Relaxed structures: Zn0.75Mg0.25Se/In0.3125Al0.6875P on GaAs0.6875P0.3125(110)

Each layer is strained to the substrate's lattice, and an alloy is one quasirandom cell.

Bulk Zn0.75Mg0.25Se, strained in its (110) plane (4 Mg, 16 Se and 12 Zn atoms), relaxed in r2SCAN+rVV10:
32
Lattice="7.897 0 0 0 11.168 0 0 0 8.2593" pbc="T T T"
Zn 7.882 0.053 1.045
Se 1.966 4.168 1.028
Se 5.932 4.156 1.034
Zn 3.958 5.58 1.044
Zn 7.888 5.584 1.045
Se 5.926 9.786 1.026
Zn 3.972 0.055 1.053
Se 1.979 9.853 1.106
Se 3.956 1.427 3.039
Se 0.001 6.99 3.026
Se 3.949 7 3.03
Se 7.885 1.373 3.093
Zn 1.958 2.796 3.062
Zn 5.937 2.806 3.068
Zn 1.968 8.413 3.054
Zn 5.932 8.414 3.051
Zn 7.877 0.013 5.138
Se 1.923 9.735 5.099
Mg 3.952 0.04 5.155
Se 1.973 4.06 5.159
Se 5.926 4.057 5.161
Mg 3.954 5.604 5.16
Mg 7.894 5.606 5.161
Se 5.963 9.687 5.155
Se 7.896 1.343 7.221
Se 3.95 1.403 7.295
Zn 1.957 2.79 7.254
Zn 5.941 2.79 7.253
Se 7.858 6.949 7.3
Se 3.992 6.961 7.295
Zn 5.934 8.411 7.259
Mg 1.968 8.451 7.28

Bulk In0.3125Al0.6875P, strained in its (110) plane (11 Al, 5 In and 16 P atoms), relaxed in r2SCAN+rVV10:
32
Lattice="7.897 0 0 0 11.168 0 0 0 7.9108" pbc="T T T"
P 1.973 9.679 0.89
In 3.983 0.005 0.995
In 7.861 0 0.999
P 5.908 4.192 0.978
Al 3.976 5.582 0.986
Al 7.864 5.584 0.986
P 5.921 9.568 0.998
P 1.983 4.302 1.086
P 0.003 1.577 2.968
Al 1.993 2.873 2.982
Al 5.907 2.865 2.983
P 4.059 6.866 2.967
P 7.788 6.889 2.976
In 1.989 8.299 2.987
Al 5.908 8.3 2.983
P 3.949 1.485 3.066
P 1.976 4.325 4.845
Al 3.981 -0.001 4.941
Al 3.979 5.584 4.946
Al 7.866 5.586 4.945
P 5.823 9.66 4.932
In 7.864 11.165 4.937
P 5.921 4.214 4.956
P 2.072 9.771 5.043
P 4.061 1.417 6.822
P 7.793 1.51 6.924
In 1.999 2.875 6.908
Al 5.904 2.867 6.908
P 3.947 6.93 6.919
P 0 6.951 6.908
Al 1.989 8.304 6.902
Al 5.907 8.295 6.904

A superlattice of the two layers (22 Al, 10 In, 8 Mg, 32 P, 32 Se and 24 Zn atoms), relaxed in r2SCAN:
128
Lattice="7.897 0 0 0 11.168 0 0 0 32.3401" pbc="T T T"
Zn 3.969 0.031 0.876
Zn 3.951 5.706 0.918
Zn 7.891 5.71 0.859
Zn 7.875 0.022 0.983
Se 5.918 4.204 1.017
Se 1.976 9.733 0.981
Se 5.92 9.689 0.99
Se 1.971 4.269 1.157
Se 3.945 1.347 2.941
Zn 5.929 2.737 3.009
Se 7.89 6.945 2.99
Se 3.953 6.972 3.027
Zn 1.962 8.361 3.015
Se 7.887 1.298 3.08
Zn 1.955 2.739 3.08
Zn 5.933 8.365 3.071
Se 1.935 9.71 5.044
Mg 3.962 0.025 5.097
Se 5.918 3.983 5.109
Mg 3.957 5.536 5.122
Mg 7.881 5.535 5.104
Zn 7.885 11.151 5.141
Se 1.971 4.006 5.164
Se 5.963 9.664 5.152
Se 7.891 1.307 7.212
Zn 5.93 2.744 7.225
Se 7.854 6.887 7.246
Mg 1.965 8.387 7.202
Zn 5.929 8.355 7.242
Se 3.945 1.351 7.259
Zn 1.956 2.741 7.254
Se 3.989 6.9 7.254
Se 1.964 4.122 9.278
Se 5.93 4.108 9.264
Zn 3.958 5.532 9.271
Zn 7.887 5.542 9.269
Se 5.921 9.73 9.269
Se 1.973 9.788 9.296
Zn 3.965 11.164 9.271
Zn 7.878 11.162 9.272
Se 7.881 1.311 11.318
Se 3.954 1.361 11.268
Zn 1.956 2.738 11.306
Zn 5.931 2.752 11.299
Se 0.001 6.948 11.259
Se 3.948 6.962 11.258
Zn 1.967 8.373 11.26
Zn 5.931 8.37 11.305
Se 1.935 9.673 13.321
Se 1.972 4.034 13.379
Se 5.922 4.02 13.375
Mg 3.958 5.545 13.363
Mg 7.885 5.547 13.376
Se 5.966 9.603 13.447
Zn 7.875 11.116 13.361
Mg 3.971 11.158 13.393
Se 7.892 1.423 15.336
Se 3.953 1.472 15.458
Mg 1.961 8.347 15.474
Zn 1.957 2.905 15.582
Zn 5.94 2.899 15.581
Se 7.837 6.828 15.59
Se 4.006 6.852 15.559
Zn 5.932 8.396 15.622
P 1.977 4.223 17.521
P 5.922 4.17 17.546
P 1.977 9.767 17.459
In 7.879 0.044 17.577
Al 3.974 5.499 17.591
Al 7.873 5.5 17.639
P 5.924 9.661 17.558
In 3.969 0.04 17.66
P 0 1.639 19.516
Al 1.993 2.924 19.506
P 4.052 6.895 19.493
P 7.798 6.93 19.526
Al 5.908 8.34 19.504
In 1.993 8.356 19.52
Al 5.908 2.916 19.562
P 3.951 1.557 19.669
P 1.976 4.376 21.377
Al 3.983 0.034 21.511
In 7.865 0.027 21.474
P 5.924 4.272 21.524
Al 3.978 5.637 21.492
Al 7.87 5.641 21.503
P 5.822 9.688 21.471
P 2.076 9.806 21.599
P 4.067 1.46 23.383
In 1.999 2.912 23.438
Al 5.908 8.341 23.449
P 7.792 1.545 23.466
Al 5.909 2.912 23.464
P 0.003 7.003 23.46
P 3.947 6.978 23.467
Al 1.99 8.353 23.462
P 5.911 4.238 25.441
Al 3.977 5.625 25.438
Al 7.867 5.627 25.435
P 1.974 9.725 25.365
In 3.982 0.054 25.471
In 7.863 0.052 25.475
P 1.983 4.343 25.534
P 5.922 9.617 25.45
Al 1.991 2.933 27.441
Al 5.91 2.921 27.448
P 4.061 6.898 27.423
P 7.789 6.922 27.421
Al 5.911 8.337 27.425
P 0.003 1.632 27.45
P 3.949 1.55 27.528
In 1.989 8.337 27.458
P 1.976 4.36 29.331
P 5.824 9.732 29.348
Al 3.985 0.065 29.398
In 7.859 0.069 29.443
P 5.927 4.241 29.443
Al 3.984 5.626 29.41
Al 7.866 5.633 29.396
P 2.072 9.851 29.489
P 4.069 1.379 31.345
In 1.997 2.795 31.311
Al 5.915 2.818 31.344
P 3.947 7.013 31.332
P 0.003 7.056 31.292
Al 5.904 8.34 31.274
Al 1.994 8.353 31.302
P 7.794 1.463 31.527
